Relaxed point defects in Mg2CdZnSe4 (I-42m)

Each is one defect in a periodic cell, named by the atoms that it adds and removes. Nearby atoms may have rearranged, and its site needn't be the most stable one. Unless it was free, the lattice is the bulk crystal's, which may come from another functional.

Sn in place of one Zn atom (Cd6Mg12Se24SnZn5, charge +2), loosely relaxed in r2SCAN+rVV10:
48
Lattice="2.9591 -8.8773 -5.8528 2.9591 8.8773 -5.8528 8.8773 -2.9591 5.8528" pbc="T T T"
Mg 5.983 -3.011 -8.848
Se 7.3 -4.54 -7.314
Se 4.46 -1.46 -7.348
Se 10.446 -1.394 -7.308
Se 7.378 1.452 -7.338
Se 4.532 4.534 -7.318
Cd 8.973 -3.06 -5.943
Sn 5.915 0 -5.859
Zn 5.921 -5.947 -5.85
Se 7.303 -7.303 -4.372
Se 4.541 -4.534 -4.392
Se 10.449 -4.545 -4.369
Se 7.37 -1.452 -4.367
Se 13.251 -1.407 -4.41
Se 10.462 1.384 -4.394
Se 4.459 1.45 -4.37
Se 7.303 4.536 -4.39
Se 4.51 7.325 -4.417
Mg 5.97 -8.946 -2.987
Mg 2.904 -5.872 -2.982
Mg 11.787 -2.894 -2.993
Mg 8.875 -5.931 -2.916
Mg 5.855 -3.001 -2.861
Mg 2.898 -0.062 -2.867
Mg 8.92 0.076 -2.872
Mg 5.982 3.002 -2.871
Se 10.269 -7.501 -1.475
Se 7.491 -4.346 -1.478
Se 10.252 -1.574 -1.469
Se 1.572 1.572 -1.468
Se 10.26 4.345 -1.471
Se 4.362 -1.548 -1.442
Se 7.472 1.559 -1.43
Cd 11.738 0.097 -0.1
Zn 8.897 -8.884 -0.005
Zn 2.962 -2.946 -0.003
Zn 8.847 -2.948 0.006
Cd 5.914 0.005 0.043
Zn 8.891 2.969 0
Cd 11.737 -6.013 0.09
Cd 6.013 -5.826 0.102
Se 10.257 -4.343 1.451
Se 7.478 -1.569 1.465
Se 10.255 1.568 1.479
Mg 8.873 -5.906 2.929
Mg 5.926 -2.956 2.929
Mg 8.873 -0.02 2.924
Cd 8.87 -2.964 5.802

Sn in place of one Zn atom (Cd12Mg24Se48SnZn11), relaxed in r2SCAN+rVV10:
96
Lattice="-8.8773 -8.8773 -5.8528 8.8773 -8.8773 -5.8528 5.9182 -5.9182 11.7056" pbc="T T T"
Se -1.556 -16.183 -10.227
Mg 0.023 -14.686 -8.892
Se 1.674 -16.102 -7.623
Se -1.386 -13.241 -7.321
Se 4.582 -13.176 -7.347
Cd -3.028 -14.714 -5.859
Cd 3.045 -14.72 -5.856
Zn 0.012 -11.851 -5.854
Zn -5.939 -11.809 -5.866
Zn 5.944 -11.802 -5.873
Sn 0.05 -17.626 -5.831
Cd 2.93 -8.899 -5.839
Se 7.31 -13.255 -4.451
Se -4.432 -7.294 -4.495
Se 4.507 -16.358 -4.385
Se 1.39 -13.257 -4.392
Se -4.571 -13.169 -4.374
Se -1.383 -10.451 -4.403
Se 4.499 -10.468 -4.41
Se -7.327 -10.419 -4.401
Se 1.39 -7.31 -4.38
Mg -5.808 -8.87 -3.06
Mg 5.912 -14.771 -2.951
Mg 8.875 -11.879 -2.995
Mg 5.87 -8.874 -2.978
Mg -2.956 -11.82 -2.924
Mg 2.944 -11.843 -2.93
Mg -0.001 -8.884 -2.932
Mg -2.951 -5.921 -2.94
Mg 2.968 -5.915 -2.932
Mg 3.022 -17.766 -2.849
Mg -0.02 -14.714 -2.829
Se 7.343 -10.416 -1.595
Se 1.554 -16.195 -1.467
Se 7.504 -16.12 -1.491
Se 4.318 -13.428 -1.473
Se 1.577 -10.257 -1.463
Se -4.356 -10.248 -1.471
Se -1.574 -7.497 -1.477
Se 4.367 -7.471 -1.464
Se 1.574 -4.347 -1.479
Se 4.412 -19.315 -1.403
Se -1.575 -13.321 -1.386
Cd 5.921 -23.642 -0.005
Zn 2.973 -20.715 0.007
Cd 5.95 -17.664 -0.019
Zn -2.948 -14.801 0.01
Zn 2.931 -14.798 0.004
Zn 8.894 -14.76 -0.001
Cd -5.841 -11.889 -0.025
Cd 5.857 -11.881 0.019
Cd 0.012 -11.773 0.046
Zn -2.967 -8.864 0.005
Zn 2.974 -8.861 -0.001
Cd 0.007 -5.931 -0.044
Se 7.531 -19.23 1.387
Se 1.576 -7.464 1.445
Se 1.577 -19.322 1.46
Se -1.545 -16.198 1.455
Se 4.345 -16.171 1.464
Se 10.252 -16.145 1.489
Se -4.306 -13.413 1.489
Se 1.563 -13.388 1.467
Se 7.486 -13.385 1.458
Se 4.348 -10.265 1.467
Se -1.573 -10.224 1.49
Se 10.452 -10.473 1.654
Se 7.212 -7.261 1.735
Mg 2.968 -17.757 2.922
Mg 8.883 -17.733 2.936
Mg 0.003 -14.794 2.921
Mg 5.928 -14.788 2.907
Mg 11.851 -14.779 2.932
Mg -2.941 -11.821 2.94
Mg 2.957 -11.83 2.928
Mg 0.01 -8.837 2.925
Mg 2.957 -5.907 2.929
Mg 8.869 -11.904 3.006
Mg 5.803 -8.884 3.048
Se 1.4 -16.364 4.374
Se 7.29 -16.364 4.385
Se 10.45 -13.275 4.447
Se -1.376 -13.223 4.387
Se 4.561 -13.208 4.36
Se 1.401 -10.412 4.371
Se 7.311 -10.439 4.398
Se 1.4 -4.495 4.38
Se 4.442 -7.288 4.478
Cd 3.02 -14.811 5.784
Zn 0.018 -11.816 5.828
Zn 5.924 -11.832 5.864
Cd 2.903 -8.88 5.919
Cd 8.887 -8.886 5.855
Se 4.53 -10.436 7.317
Mg 5.927 -8.872 8.768
Se 4.384 -7.457 10.234

Sn in place of one Zn atom (Cd12Mg24Se48SnZn11, charge +1, atomic moments summing to 0.7 μB), relaxed in r2SCAN+rVV10:
96
Lattice="-8.8773 -8.8773 -5.8528 8.8773 -8.8773 -5.8528 5.9182 -5.9182 11.7056" pbc="T T T"
Se -1.553 -16.198 -10.243
Mg -0.017 -14.722 -8.858
Se 1.543 -16.218 -7.441
Se -1.388 -13.225 -7.322
Se 4.554 -13.206 -7.349
Cd -3.047 -14.704 -5.913
Zn -5.92 -11.827 -5.868
Zn -0.007 -11.82 -5.85
Zn 5.927 -11.823 -5.871
Cd 2.931 -8.889 -5.851
Cd 3.055 -14.705 -5.8
Se 4.529 -16.374 -4.391
Se 7.301 -13.259 -4.432
Se -4.552 -13.2 -4.369
Se 1.383 -13.232 -4.394
Se 4.499 -10.466 -4.415
Se -7.319 -10.432 -4.4
Se -1.397 -10.44 -4.394
Se -4.489 -7.302 -4.426
Se 1.388 -7.312 -4.394
Mg 8.901 -11.904 -3.013
Mg -5.844 -8.901 -3.01
Mg 5.849 -8.852 -3.004
Mg 5.928 -14.798 -2.934
Mg -2.95 -11.828 -2.929
Mg 2.946 -11.832 -2.924
Mg 0.001 -8.88 -2.933
Mg -2.94 -5.922 -2.94
Mg 2.95 -5.916 -2.938
Mg 3.03 -17.732 -2.847
Mg 0.023 -14.726 -2.847
Se 7.34 -10.417 -1.59
Se 1.551 -16.204 -1.457
Se 7.494 -16.174 -1.475
Se 4.32 -13.436 -1.487
Se -4.35 -10.262 -1.464
Se 1.563 -10.27 -1.464
Se -1.567 -7.495 -1.474
Se 4.35 -7.487 -1.47
Se 1.571 -4.353 -1.465
Se 4.389 -19.333 -1.432
Se -1.575 -13.367 -1.429
Cd -5.824 -11.926 -0.053
Zn 2.965 -20.717 0.003
Cd 5.94 -17.727 -0.001
Zn -2.944 -14.809 0.006
Zn 2.942 -14.805 0.012
Zn 8.875 -14.796 -0.002
Cd 0.008 -11.814 0.026
Zn -2.935 -8.881 -0.002
Zn 2.949 -8.878 -0.007
Sn 8.878 -8.876 0
Cd 0.008 -5.936 -0.031
Cd 5.825 -11.925 0.052
Se 7.514 -19.294 1.434
Se -1.556 -16.195 1.464
Se 4.354 -16.189 1.455
Se 10.266 -16.17 1.466
Se -4.32 -13.425 1.488
Se 1.565 -13.399 1.462
Se 7.487 -13.4 1.463
Se -1.565 -10.258 1.475
Se 4.348 -10.265 1.461
Se 1.568 -7.482 1.451
Se 10.415 -10.416 1.588
Se 7.335 -7.339 1.588
Mg 2.956 -17.747 2.915
Mg 8.879 -17.737 2.922
Mg 0.005 -14.797 2.924
Mg 5.912 -14.802 2.923
Mg 11.841 -14.803 2.93
Mg -2.938 -11.835 2.933
Mg 2.953 -11.839 2.929
Mg 0.009 -8.868 2.924
Mg 2.951 -5.926 2.92
Mg 8.851 -11.907 3.005
Mg 5.844 -8.905 3.004
Se 1.399 -16.362 4.386
Se 7.301 -16.366 4.383
Se 10.457 -13.262 4.422
Se -1.376 -13.227 4.389
Se 4.535 -13.224 4.373
Se 1.404 -10.428 4.38
Se 7.315 -10.439 4.394
Se 4.494 -7.296 4.42
Se 1.387 -4.519 4.384
Cd -2.951 -14.785 5.826
Cd 2.98 -14.798 5.823
Zn 0.021 -11.828 5.835
Zn 5.91 -11.841 5.852
Cd 2.941 -8.88 5.878
Cd 8.877 -8.89 5.878
Se 10.452 -10.453 7.317
Se 4.531 -10.438 7.309
Mg 5.924 -8.881 8.775
Se 4.367 -7.479 10.239

Sn in place of one Zn atom (Cd6Mg12Se24SnZn5, charge +2), loosely relaxed in HSE06:
48
Lattice="2.9591 -8.8773 -5.8528 2.9591 8.8773 -5.8528 8.8773 -2.9591 5.8528" pbc="T T T"
Mg 5.985 -3.008 -8.844
Se 7.297 -4.547 -7.324
Se 4.467 -1.454 -7.347
Se 10.447 -1.397 -7.32
Se 7.372 1.445 -7.34
Se 4.53 4.536 -7.33
Cd 8.97 -3.062 -5.945
Sn 5.912 -0.003 -5.859
Zn 5.917 -5.954 -5.848
Se 7.31 -7.308 -4.366
Se 4.538 -4.532 -4.383
Se 10.446 -4.542 -4.355
Se 7.361 -1.447 -4.363
Se 13.254 -1.407 -4.403
Se 4.466 1.444 -4.365
Se 10.461 1.387 -4.382
Se 7.306 4.537 -4.38
Se 4.509 7.328 -4.405
Mg 5.973 -8.943 -2.988
Mg 2.905 -5.871 -2.982
Mg 11.792 -2.892 -2.991
Mg 8.874 -5.934 -2.914
Mg 5.847 -2.999 -2.86
Mg 2.899 -0.065 -2.869
Mg 8.916 0.076 -2.872
Mg 5.984 3.002 -2.873
Se 10.274 -7.497 -1.486
Se 7.493 -4.341 -1.49
Se 10.248 -1.576 -1.48
Se 4.361 -1.545 -1.45
Se 1.572 1.57 -1.486
Se 10.262 4.347 -1.475
Se 7.465 1.555 -1.441
Cd 11.741 0.095 -0.102
Zn 8.894 -8.883 -0.006
Zn 2.959 -2.946 0
Zn 8.847 -2.946 0.014
Cd 5.913 0.002 0.039
Zn 8.886 2.966 0.001
Cd 11.741 -6.015 0.091
Cd 6.015 -5.822 0.101
Se 10.265 -4.348 1.459
Se 7.472 -1.56 1.474
Se 10.259 1.566 1.49
Mg 8.875 -5.901 2.929
Mg 5.931 -2.955 2.927
Mg 8.872 -0.021 2.923
Cd 8.875 -2.962 5.801

Sn in place of one Zn atom (Cd6Mg12Se24SnZn5, charge +1, atomic moments summing to 0.7 μB), relaxed in HSE06:
48
Lattice="2.9591 -8.8773 -5.8528 2.9591 8.8773 -5.8528 8.8773 -2.9591 5.8528" pbc="T T T"
Mg 5.94 -3.011 -8.855
Se 4.394 -1.52 -7.438
Se 7.451 1.533 -7.444
Se 7.286 -4.504 -7.311
Se 10.428 -1.405 -7.328
Se 4.53 4.528 -7.325
Zn 5.91 -5.929 -5.852
Cd 8.933 -3.025 -5.906
Zn 11.826 -0.015 -5.86
Sn 5.924 0.006 -5.849
Se 7.338 -7.308 -4.417
Se 10.43 -4.553 -4.398
Se 4.531 -4.491 -4.408
Se 13.232 -1.4 -4.39
Se 10.45 1.387 -4.377
Se 7.315 4.525 -4.382
Se 4.513 7.321 -4.399
Se 7.447 -1.528 -4.259
Se 4.39 1.524 -4.257
Mg 5.981 -8.905 -3.003
Mg 2.931 -5.857 -2.998
Mg 11.777 -2.934 -2.999
Mg 8.871 -5.929 -2.928
Mg 5.89 -3.019 -2.85
Mg 8.944 0.025 -2.858
Mg 5.949 3.021 -2.861
Mg 2.892 -0.029 -2.846
Se 10.246 -7.508 -1.483
Se 7.517 -4.359 -1.451
Se 4.363 -1.556 -1.456
Se 7.478 1.555 -1.475
Se 10.269 4.353 -1.474
Se 10.303 -1.581 -1.443
Se 1.528 1.569 -1.44
Cd 11.789 0.071 -0.051
Cd 11.748 -5.984 0.027
Zn 2.963 -2.954 0.002
Zn 8.882 -2.949 0.026
Cd 5.936 -0.002 -0.002
Zn 8.878 2.958 -0.015
Cd 11.813 5.909 -0.006
Cd 5.994 -5.856 0.068
Se 10.279 -4.359 1.477
Se 7.474 -1.561 1.467
Se 10.243 1.551 1.457
Mg 8.876 -5.912 2.932
Mg 5.926 -2.956 2.926
Mg 8.867 -0.012 2.927

Sn in place of one Zn atom (Cd6Mg12Se24SnZn5), relaxed in HSE06:
48
Lattice="2.9591 -8.8773 -5.8528 2.9591 8.8773 -5.8528 8.8773 -2.9591 5.8528" pbc="T T T"
Mg 5.89 -2.987 -8.84
Se 7.565 1.639 -7.64
Se 4.404 -1.483 -7.45
Se 10.412 -1.402 -7.363
Se 7.271 -4.452 -7.3
Se 4.518 4.51 -7.333
Zn 5.891 -5.899 -5.866
Cd 8.892 -2.968 -5.88
Zn 11.801 -0.012 -5.883
Zn 5.914 5.904 -5.861
Cd 14.732 -2.972 -5.811
Sn 5.973 0.143 -5.822
Se 7.379 -7.301 -4.505
Se 4.508 -4.43 -4.462
Se 10.416 -4.54 -4.429
Se 13.185 -1.382 -4.381
Se 10.428 1.375 -4.383
Se 7.306 4.498 -4.391
Se 4.507 7.302 -4.405
Se 7.467 -1.571 -4.19
Se 4.27 1.585 -4.106
Mg 6.006 -8.875 -3.074
Mg 8.853 -5.916 -2.96
Mg 2.948 -5.83 -3.048
Mg 11.774 -2.966 -2.983
Mg 5.907 -3.042 -2.86
Mg 8.956 -0.033 -2.859
Mg 11.816 2.945 -2.924
Mg 2.845 -0.017 -2.799
Mg 5.897 3.035 -2.847
Se 10.216 -7.493 -1.497
Se 4.353 -1.582 -1.469
Se 7.498 1.563 -1.526
Se 10.259 4.358 -1.483
Se 7.539 -4.358 -1.433
Se 10.338 -1.582 -1.412
Se 1.462 1.577 -1.396
Cd 5.963 -0.01 -0.076
Cd 5.971 -5.891 0.012
Cd 11.751 -5.912 -0.048
Zn 8.901 -2.946 0.033
Cd 11.813 0.058 0.012
Zn 8.854 2.962 -0.029
Se 10.212 1.568 1.447
Se 10.266 -4.37 1.499
Se 7.468 -1.556 1.455
Mg 5.911 -2.962 2.903
Mg 8.85 0.003 2.926
